Relaxed structures from a DFT study of Sc on Si's site at the coherent twin boundary on (111) in SiC (F-43m)

They can include metastable forms and reference structures, such as a clean host or a free molecule. Learned potentials proposed many of the starting structures, and made any amorphous part.

A guest at one site (C168ScSi167, charge -1), relaxed in r2SCAN:
336
Lattice="9.2414 -5.3355 0 0 10.671 0 0 0 35.2273" pbc="T T T"
C 4.622 -2.668 1.874
C 7.703 -2.668 1.874
C 0.001 0 1.874
C 3.082 0 1.874
C 6.162 0 1.874
C 1.542 2.667 1.874
C 4.622 2.667 1.874
C 7.703 2.668 1.874
C 0.001 5.335 1.874
C 3.082 5.335 1.874
C 6.162 5.335 1.874
C 1.542 8.003 1.874
Si 6.162 -3.557 2.504
Si 1.542 -0.89 2.505
Si 4.622 -0.89 2.504
Si 7.703 -0.889 2.504
Si 0.001 1.778 2.505
Si 3.082 1.778 2.504
Si 6.162 1.778 2.504
Si 1.541 4.446 2.504
Si 4.622 4.446 2.504
Si 7.702 4.446 2.505
Si 0.001 7.114 2.504
Si 3.082 7.114 2.504
C 6.162 -3.557 4.386
C 1.541 -0.889 4.386
C 4.622 -0.89 4.385
C 7.702 -0.889 4.385
C 0.001 1.779 4.386
C 3.081 1.778 4.386
C 6.162 1.778 4.385
C 1.541 4.446 4.385
C 4.622 4.446 4.385
C 7.702 4.446 4.386
C 0.001 7.114 4.386
C 3.082 7.114 4.385
Si 7.702 -4.446 5.018
Si 3.082 -1.779 5.018
Si 6.163 -1.778 5.017
Si 1.541 0.889 5.018
Si 4.622 0.888 5.017
Si 7.702 0.889 5.017
Si 0.001 3.557 5.018
Si 3.081 3.557 5.017
Si 6.162 3.557 5.018
Si 1.542 6.225 5.017
Si 4.622 6.224 5.017
Si 0.001 8.893 5.018
C 7.702 -4.446 6.898
C 3.082 -1.779 6.898
C 6.163 -1.778 6.896
C 1.541 0.889 6.898
C 4.621 0.888 6.896
C 7.701 0.89 6.896
C 0.001 3.558 6.898
C 3.08 3.558 6.896
C 6.16 3.556 6.898
C 1.542 6.226 6.896
C 4.621 6.223 6.896
C 0.001 8.893 6.898
Si 4.625 -2.67 7.533
Si 7.702 -2.668 7.536
Si 0.001 0 7.538
Si 3.081 0 7.536
Si 6.162 0 7.537
Si 1.541 2.668 7.536
Si 4.618 2.666 7.533
Si 7.702 2.668 7.536
Si 0.001 5.34 7.533
Si 3.081 5.336 7.537
Si 6.162 5.335 7.536
Si 1.541 8.003 7.536
C 4.629 -2.672 9.414
C 7.703 -2.667 9.42
C 0 0 9.423
C 3.08 -0.002 9.42
C 6.161 0 9.424
C 1.539 2.669 9.42
C 4.613 2.663 9.414
C 7.7 2.669 9.42
C 0 5.345 9.414
C 3.081 5.336 9.424
C 6.161 5.334 9.42
C 1.542 8.005 9.42
Si 3.091 -1.784 10.043
Si 0 3.569 10.043
Si 6.151 3.551 10.043
Si 7.702 -4.446 10.059
Si 6.165 -1.78 10.056
Si 1.54 0.889 10.059
Si 4.617 0.887 10.056
Si 7.701 0.893 10.056
Si 3.077 3.555 10.056
Si 1.541 6.229 10.056
Si 4.624 6.223 10.056
Si 0 8.893 10.059
C 7.703 -4.447 11.937
C 3.102 -1.791 11.907
C 6.168 -1.78 11.937
C 1.539 0.888 11.937
C 4.616 0.884 11.938
C 7.699 0.896 11.937
C 6.139 3.545 11.907
C 0 3.582 11.907
C 3.073 3.555 11.938
C 1.542 6.232 11.937
C 4.625 6.22 11.937
C 0 8.894 11.937
Si 6.167 -3.561 12.574
Si 1.568 -0.906 12.562
Si 4.626 -0.896 12.571
Si 7.704 -0.881 12.571
Si 0 1.811 12.562
Si 3.074 1.775 12.575
Si 6.152 1.777 12.571
Si 4.615 4.439 12.571
Si 7.673 4.43 12.562
Si 1.537 4.455 12.571
Si 0 7.122 12.574
Si 3.089 7.113 12.571
C 1.712 -0.989 14.385
C 0 1.978 14.385
C 7.528 4.347 14.385
C 6.168 -3.561 14.459
C 4.653 -0.898 14.459
C 7.692 -0.857 14.459
C 3.073 1.775 14.459
C 6.137 1.755 14.459
C 4.588 4.438 14.459
C 1.549 4.479 14.459
C 0 7.122 14.459
C 3.104 7.09 14.459
Si 4.63 -2.673 15.084
Si 7.706 -2.637 15.074
Sc 0 0 15.097
Si 3.104 -0.02 15.074
Si 6.161 0 15.086
Si 1.535 2.698 15.074
Si 4.611 2.662 15.084
Si 7.672 2.657 15.074
Si 0 5.346 15.084
Si 3.08 5.336 15.086
Si 6.137 5.316 15.074
Si 1.569 7.993 15.074
C 4.621 -2.668 16.979
C 7.701 -2.669 16.98
C 3.079 0 16.98
C 6.16 0 16.983
C 1.539 2.667 16.98
C 4.619 2.667 16.979
C 7.701 2.668 16.98
C 0 5.336 16.979
C 3.08 5.335 16.983
C 6.162 5.336 16.98
C 1.539 8.004 16.98
C 0 0 17.207
Si 7.702 -4.447 17.642
Si 3.078 -1.777 17.601
Si 6.162 -1.78 17.603
Si 1.539 0.888 17.642
Si 4.618 0.889 17.603
Si 7.701 0.891 17.603
Si 0 3.554 17.601
Si 3.078 3.555 17.603
Si 6.163 3.558 17.601
Si 1.539 6.227 17.603
Si 4.622 6.224 17.603
Si 0 8.894 17.642
C 7.681 -4.435 19.536
C 3.079 -1.778 19.5
C 6.157 -1.778 19.501
C 1.56 0.901 19.536
C 4.623 0.892 19.501
C 7.702 0.886 19.501
C 0 3.555 19.5
C 3.084 3.557 19.501
C 6.162 3.558 19.5
C 1.539 6.221 19.501
C 4.618 6.227 19.501
C 0 8.869 19.536
Si 6.152 -3.552 20.138
Si 1.54 -0.889 20.131
Si 4.619 -0.887 20.121
Si 7.7 -0.892 20.121
Si 0 1.778 20.131
Si 3.089 1.784 20.138
Si 6.163 1.779 20.121
Si 1.541 4.443 20.121
Si 4.622 4.448 20.121
Si 7.702 4.446 20.131
Si 0 7.103 20.138
Si 3.078 7.114 20.121
C 6.154 -3.553 22.03
C 1.541 -0.89 22.025
C 4.619 -0.888 22.017
C 7.701 -0.891 22.017
C 0 1.779 22.025
C 3.088 1.783 22.03
C 6.163 1.779 22.017
C 1.541 4.444 22.017
C 4.622 4.447 22.017
C 7.7 4.445 22.025
C 0 7.105 22.03
C 3.079 7.114 22.017
Si 4.616 -2.666 22.643
Si 7.699 -2.668 22.642
Si 0 0 22.642
Si 3.082 0.001 22.642
Si 6.161 0 22.637
Si 1.542 2.667 22.642
Si 4.625 2.67 22.643
Si 7.702 2.666 22.642
Si 0 5.33 22.643
Si 3.081 5.335 22.637
Si 6.16 5.337 22.642
Si 1.539 8.001 22.642
C 4.618 -2.667 24.535
C 7.701 -2.668 24.534
C 0.001 0 24.534
C 3.082 0 24.534
C 6.162 0 24.531
C 1.541 2.668 24.534
C 4.624 2.669 24.535
C 7.702 2.667 24.534
C 0.001 5.332 24.535
C 3.081 5.335 24.531
C 6.161 5.335 24.534
C 1.541 8.002 24.534
Si 7.701 -4.447 25.16
Si 3.08 -1.778 25.161
Si 6.161 -1.779 25.159
Si 1.541 0.889 25.16
Si 4.622 0.889 25.159
Si 7.702 0.888 25.159
Si 0.001 3.555 25.161
Si 3.082 3.557 25.159
Si 6.163 3.557 25.161
Si 1.541 6.223 25.159
Si 4.621 6.225 25.159
Si 0.001 8.892 25.16
C 7.702 -4.447 27.056
C 3.081 -1.779 27.056
C 6.162 -1.779 27.055
C 1.541 0.889 27.056
C 4.622 0.889 27.055
C 7.702 0.888 27.055
C 0.001 3.556 27.056
C 3.082 3.557 27.055
C 6.163 3.557 27.056
C 1.541 6.224 27.055
C 4.621 6.224 27.055
C 0.001 8.892 27.056
Si 4.621 -2.668 27.677
Si 7.702 -2.668 27.677
Si 0.001 -0.001 27.677
Si 3.082 0 27.677
Si 6.162 -0.001 27.677
Si 1.542 2.667 27.677
Si 4.622 2.667 27.677
Si 7.702 2.667 27.677
Si 0.001 5.335 27.677
Si 3.082 5.335 27.677
Si 6.162 5.335 27.677
Si 1.541 8.003 27.677
C 4.622 -2.668 29.565
C 7.702 -2.668 29.565
C 0.001 -0.001 29.565
C 3.082 0 29.565
C 6.162 -0.001 29.565
C 1.542 2.667 29.565
C 4.622 2.667 29.565
C 7.703 2.667 29.565
C 0.001 5.335 29.565
C 3.082 5.335 29.565
C 6.162 5.335 29.565
C 1.542 8.003 29.565
Si 6.162 -3.558 30.191
Si 1.542 -0.89 30.191
Si 4.622 -0.89 30.191
Si 7.703 -0.89 30.191
Si 0.001 1.778 30.191
Si 3.082 1.778 30.191
Si 6.162 1.778 30.191
Si 1.542 4.446 30.191
Si 4.622 4.446 30.191
Si 7.703 4.446 30.191
Si 0.001 7.113 30.191
Si 3.082 7.113 30.191
C 6.162 -3.557 32.077
C 1.542 -0.89 32.077
C 4.622 -0.89 32.077
C 7.703 -0.89 32.077
C 0.002 1.778 32.077
C 3.082 1.778 32.077
C 6.162 1.778 32.077
C 1.542 4.446 32.077
C 4.622 4.446 32.077
C 7.703 4.446 32.077
C 0.002 7.114 32.077
C 3.082 7.114 32.077
Si 7.703 -4.447 32.704
Si 3.082 -1.779 32.704
Si 6.163 -1.779 32.704
Si 1.542 0.889 32.704
Si 4.622 0.889 32.704
Si 7.703 0.889 32.704
Si 0.002 3.557 32.704
Si 3.082 3.557 32.704
Si 6.162 3.557 32.704
Si 1.542 6.224 32.704
Si 4.622 6.224 32.704
Si 0.002 8.892 32.704
C 7.703 -4.447 34.589
C 3.082 -1.779 34.589
C 6.163 -1.779 34.589
C 1.542 0.889 34.589
C 4.622 0.889 34.589
C 7.703 0.889 34.589
C 0.002 3.557 34.589
C 3.082 3.557 34.589
C 6.162 3.557 34.589
C 1.542 6.224 34.589
C 4.622 6.224 34.589
C 0.002 8.892 34.589
Si 4.622 -2.668 35.218
Si 7.703 -2.668 35.218
Si 0.002 0 35.218
Si 3.082 0 35.218
Si 6.162 0 35.218
Si 1.542 2.667 35.218
Si 4.622 2.667 35.218
Si 7.703 2.667 35.218
Si 0.002 5.335 35.218
Si 3.082 5.335 35.218
Si 6.163 5.335 35.218
Si 1.542 8.003 35.218

A guest at one site (C168ScSi167, charge -1), relaxed in r2SCAN:
336
Lattice="9.2414 -5.3355 0 0 10.671 0 0 0 35.2273" pbc="T T T"
Sc 0 0 -0.002
C 4.62 -2.667 1.881
C 7.702 -2.668 1.881
C 3.079 0 1.881
C 6.161 0 1.884
C 1.54 2.667 1.881
C 4.622 2.669 1.881
C 7.702 2.669 1.881
C 0 5.335 1.881
C 3.08 5.336 1.884
C 6.162 5.336 1.881
C 1.54 8.005 1.881
C 0 0 2.108
Si 6.163 -3.558 2.502
Si 1.539 -0.888 2.543
Si 4.619 -0.888 2.504
Si 7.702 -0.891 2.504
Si 0 1.778 2.543
Si 3.078 1.778 2.502
Si 6.163 1.781 2.504
Si 1.54 4.444 2.504
Si 4.623 4.447 2.504
Si 7.702 4.447 2.543
Si 0 7.117 2.502
Si 3.079 7.116 2.504
C 6.162 -3.557 4.401
C 1.56 -0.9 4.437
C 4.623 -0.891 4.402
C 7.702 -0.886 4.402
C 0 1.802 4.437
C 3.079 1.778 4.401
C 6.158 1.778 4.402
C 1.539 4.45 4.402
C 4.618 4.444 4.402
C 7.681 4.435 4.437
C 0 7.116 4.401
C 3.084 7.114 4.402
Si 7.702 -4.446 5.031
Si 3.089 -1.783 5.038
Si 6.163 -1.779 5.021
Si 1.54 0.889 5.031
Si 4.619 0.888 5.021
Si 7.7 0.892 5.021
Si 0 3.568 5.038
Si 3.078 3.557 5.021
Si 6.152 3.552 5.038
Si 1.541 6.228 5.021
Si 4.622 6.223 5.021
Si 0 8.894 5.031
C 7.7 -4.445 6.925
C 3.088 -1.782 6.929
C 6.162 -1.778 6.917
C 1.541 0.89 6.925
C 4.619 0.889 6.917
C 7.7 0.891 6.917
C 0 3.566 6.929
C 3.079 3.557 6.917
C 6.153 3.553 6.929
C 1.54 6.227 6.917
C 4.622 6.224 6.917
C 0 8.892 6.925
Si 4.625 -2.67 7.548
Si 7.702 -2.665 7.547
Si 0 0.001 7.547
Si 3.081 -0.001 7.547
Si 6.161 0.001 7.543
Si 1.539 2.67 7.547
Si 4.616 2.666 7.548
Si 7.699 2.668 7.547
Si 0 5.341 7.548
Si 3.08 5.336 7.543
Si 6.16 5.334 7.547
Si 1.542 8.004 7.547
C 4.623 -2.669 9.445
C 7.701 -2.666 9.444
C 0 0.001 9.444
C 3.081 0 9.444
C 6.161 0.001 9.442
C 1.54 2.669 9.444
C 4.618 2.667 9.445
C 7.7 2.668 9.444
C 0 5.339 9.445
C 3.08 5.336 9.442
C 6.16 5.336 9.444
C 1.541 8.004 9.444
Si 7.701 -4.446 10.063
Si 3.081 -1.779 10.063
Si 6.161 -1.778 10.064
Si 1.54 0.89 10.063
Si 4.62 0.889 10.064
Si 7.7 0.89 10.064
Si 0 3.559 10.063
Si 3.079 3.558 10.064
Si 6.159 3.557 10.063
Si 1.54 6.226 10.064
Si 4.621 6.225 10.064
Si 0 8.893 10.063
C 7.701 -4.446 11.953
C 3.08 -1.778 11.953
C 6.161 -1.778 11.954
C 1.54 0.89 11.953
C 4.62 0.889 11.954
C 7.7 0.89 11.954
C 0 3.558 11.953
C 3.08 3.558 11.954
C 6.16 3.557 11.953
C 1.54 6.225 11.954
C 4.62 6.225 11.954
C 0 8.893 11.953
Si 6.161 -3.556 12.577
Si 1.54 -0.889 12.577
Si 4.62 -0.889 12.578
Si 7.701 -0.889 12.578
Si 0 1.779 12.577
Si 3.08 1.779 12.577
Si 6.16 1.779 12.578
Si 1.54 4.447 12.578
Si 4.62 4.447 12.578
Si 7.701 4.447 12.577
Si 0 7.115 12.577
Si 3.08 7.115 12.578
C 6.16 -3.557 14.466
C 1.54 -0.889 14.466
C 4.62 -0.889 14.466
C 7.701 -0.889 14.466
C 0 1.779 14.466
C 3.08 1.779 14.466
C 6.16 1.779 14.466
C 1.54 4.447 14.466
C 4.62 4.447 14.466
C 7.701 4.447 14.466
C 0 7.114 14.466
C 3.08 7.115 14.466
Si 4.62 -2.667 15.092
Si 7.701 -2.667 15.091
Si 0 0 15.091
Si 3.08 0 15.091
Si 6.16 0 15.092
Si 1.54 2.668 15.091
Si 4.62 2.668 15.092
Si 7.701 2.668 15.091
Si 0 5.336 15.092
Si 3.08 5.336 15.092
Si 6.16 5.336 15.091
Si 1.54 8.004 15.091
C 4.62 -2.667 16.979
C 7.701 -2.667 16.978
C 0 0 16.978
C 3.08 0 16.978
C 6.16 0 16.978
C 1.54 2.668 16.978
C 4.62 2.668 16.979
C 7.701 2.668 16.978
C 0 5.336 16.979
C 3.08 5.336 16.978
C 6.161 5.336 16.978
C 1.54 8.004 16.978
Si 7.701 -4.446 17.605
Si 3.08 -1.778 17.605
Si 6.161 -1.778 17.605
Si 1.54 0.89 17.605
Si 4.62 0.89 17.605
Si 7.701 0.89 17.605
Si 0 3.557 17.605
Si 3.08 3.557 17.605
Si 6.16 3.557 17.605
Si 1.54 6.225 17.605
Si 4.62 6.225 17.605
Si 0 8.893 17.605
C 7.701 -4.446 19.491
C 3.08 -1.778 19.491
C 6.161 -1.778 19.491
C 1.54 0.89 19.491
C 4.62 0.89 19.491
C 7.701 0.89 19.491
C 0 3.557 19.491
C 3.08 3.557 19.491
C 6.161 3.557 19.491
C 1.54 6.225 19.491
C 4.62 6.225 19.491
C 0 8.893 19.491
Si 6.161 -3.557 20.119
Si 1.54 -0.889 20.119
Si 4.62 -0.889 20.119
Si 7.701 -0.889 20.119
Si 0 1.779 20.119
Si 3.08 1.779 20.119
Si 6.161 1.779 20.119
Si 1.54 4.447 20.119
Si 4.62 4.447 20.119
Si 7.701 4.447 20.119
Si 0 7.114 20.119
Si 3.08 7.114 20.119
C 6.161 -3.557 22.002
C 1.54 -0.889 22.003
C 4.62 -0.889 22.003
C 7.701 -0.889 22.003
C 0 1.779 22.003
C 3.08 1.779 22.002
C 6.161 1.779 22.003
C 1.54 4.447 22.003
C 4.62 4.447 22.003
C 7.701 4.447 22.003
C 0 7.114 22.002
C 3.08 7.114 22.003
Si 4.62 -2.668 22.633
Si 7.701 -2.668 22.633
Si 0 0 22.633
Si 3.08 0.001 22.633
Si 6.161 0 22.633
Si 1.54 2.668 22.633
Si 4.62 2.668 22.633
Si 7.701 2.668 22.633
Si 0 5.336 22.633
Si 3.08 5.336 22.633
Si 6.161 5.336 22.633
Si 1.54 8.003 22.633
C 4.62 -2.667 24.514
C 7.701 -2.668 24.513
C 0 0 24.514
C 3.08 0.001 24.513
C 6.161 0 24.514
C 1.541 2.668 24.513
C 4.621 2.668 24.514
C 7.701 2.668 24.513
C 0 5.336 24.514
C 3.08 5.336 24.514
C 6.161 5.336 24.513
C 1.54 8.003 24.513
Si 3.079 -1.778 25.149
Si 0 3.556 25.149
Si 6.162 3.558 25.149
Si 7.701 -4.446 25.151
Si 6.161 -1.778 25.151
Si 1.54 0.889 25.151
Si 4.621 0.889 25.151
Si 7.701 0.889 25.151
Si 3.08 3.557 25.151
Si 1.54 6.225 25.151
Si 4.62 6.225 25.151
Si 0 8.893 25.151
C 7.701 -4.446 27.037
C 3.078 -1.777 27.033
C 6.16 -1.778 27.037
C 1.54 0.889 27.037
C 4.621 0.89 27.037
C 7.701 0.889 27.037
C 0 3.555 27.033
C 3.081 3.558 27.037
C 6.163 3.558 27.033
C 1.54 6.224 27.037
C 4.62 6.225 27.037
C 0 8.893 27.037
Si 4.617 -2.665 27.666
Si 7.701 -2.668 27.669
Si 0 0 27.671
Si 3.08 0 27.669
Si 6.161 0 27.671
Si 1.54 2.668 27.669
Si 4.625 2.67 27.666
Si 7.701 2.668 27.669
Si 0 5.331 27.666
Si 3.08 5.336 27.671
Si 6.161 5.336 27.669
Si 1.54 8.004 27.669
C 4.613 -2.663 29.541
C 7.7 -2.669 29.546
C 0 0 29.55
C 3.08 0.002 29.546
C 1.541 2.667 29.546
C 4.629 2.673 29.541
C 7.703 2.668 29.546
C 0 5.326 29.541
C 6.161 5.337 29.546
C 1.539 8.003 29.546
C 6.161 0 29.552
C 3.081 5.336 29.552
Si 6.151 -3.551 30.172
Si 1.54 -0.889 30.187
Si 4.617 -0.887 30.185
Si 7.701 -0.893 30.185
Si 0 1.778 30.187
Si 3.091 1.785 30.172
Si 6.165 1.781 30.185
Si 1.541 4.443 30.185
Si 4.624 4.449 30.185
Si 7.702 4.447 30.187
Si 0 7.103 30.172
Si 3.077 7.116 30.185
C 6.14 -3.544 32.035
C 3.102 1.791 32.035
C 0 7.09 32.035
C 1.539 -0.888 32.066
C 4.616 -0.884 32.067
C 7.699 -0.896 32.067
C 0 1.777 32.066
C 6.168 1.781 32.067
C 1.542 4.44 32.067
C 7.703 4.447 32.066
C 4.626 4.452 32.067
C 3.074 7.116 32.067
Si 7.673 -4.43 32.69
Si 3.074 -1.774 32.703
Si 6.152 -1.777 32.7
Si 1.569 0.906 32.69
Si 4.626 0.897 32.7
Si 7.704 0.881 32.7
Si 0 3.55 32.703
Si 3.089 3.559 32.7
Si 6.167 3.561 32.703
Si 1.537 6.217 32.7
Si 4.615 6.232 32.7
Si 0 8.86 32.69
C 7.529 -4.346 34.513
C 1.713 0.989 34.513
C 0 8.694 34.513
C 3.074 -1.774 34.588
C 6.137 -1.754 34.588
C 4.653 0.898 34.588
C 7.692 0.857 34.588
C 0 3.549 34.588
C 3.104 3.581 34.588
C 6.168 3.561 34.588
C 1.549 6.193 34.588
C 4.588 6.234 34.588
Si 4.611 -2.662 35.213
Si 7.672 -2.657 35.202
Si 3.104 0.02 35.202
Si 6.161 0 35.215
Si 7.706 2.638 35.202
Si 1.569 2.679 35.202
Si 4.63 2.674 35.213
Si 0 5.325 35.213
Si 3.08 5.336 35.215
Si 6.137 5.356 35.202
Si 1.535 7.973 35.202
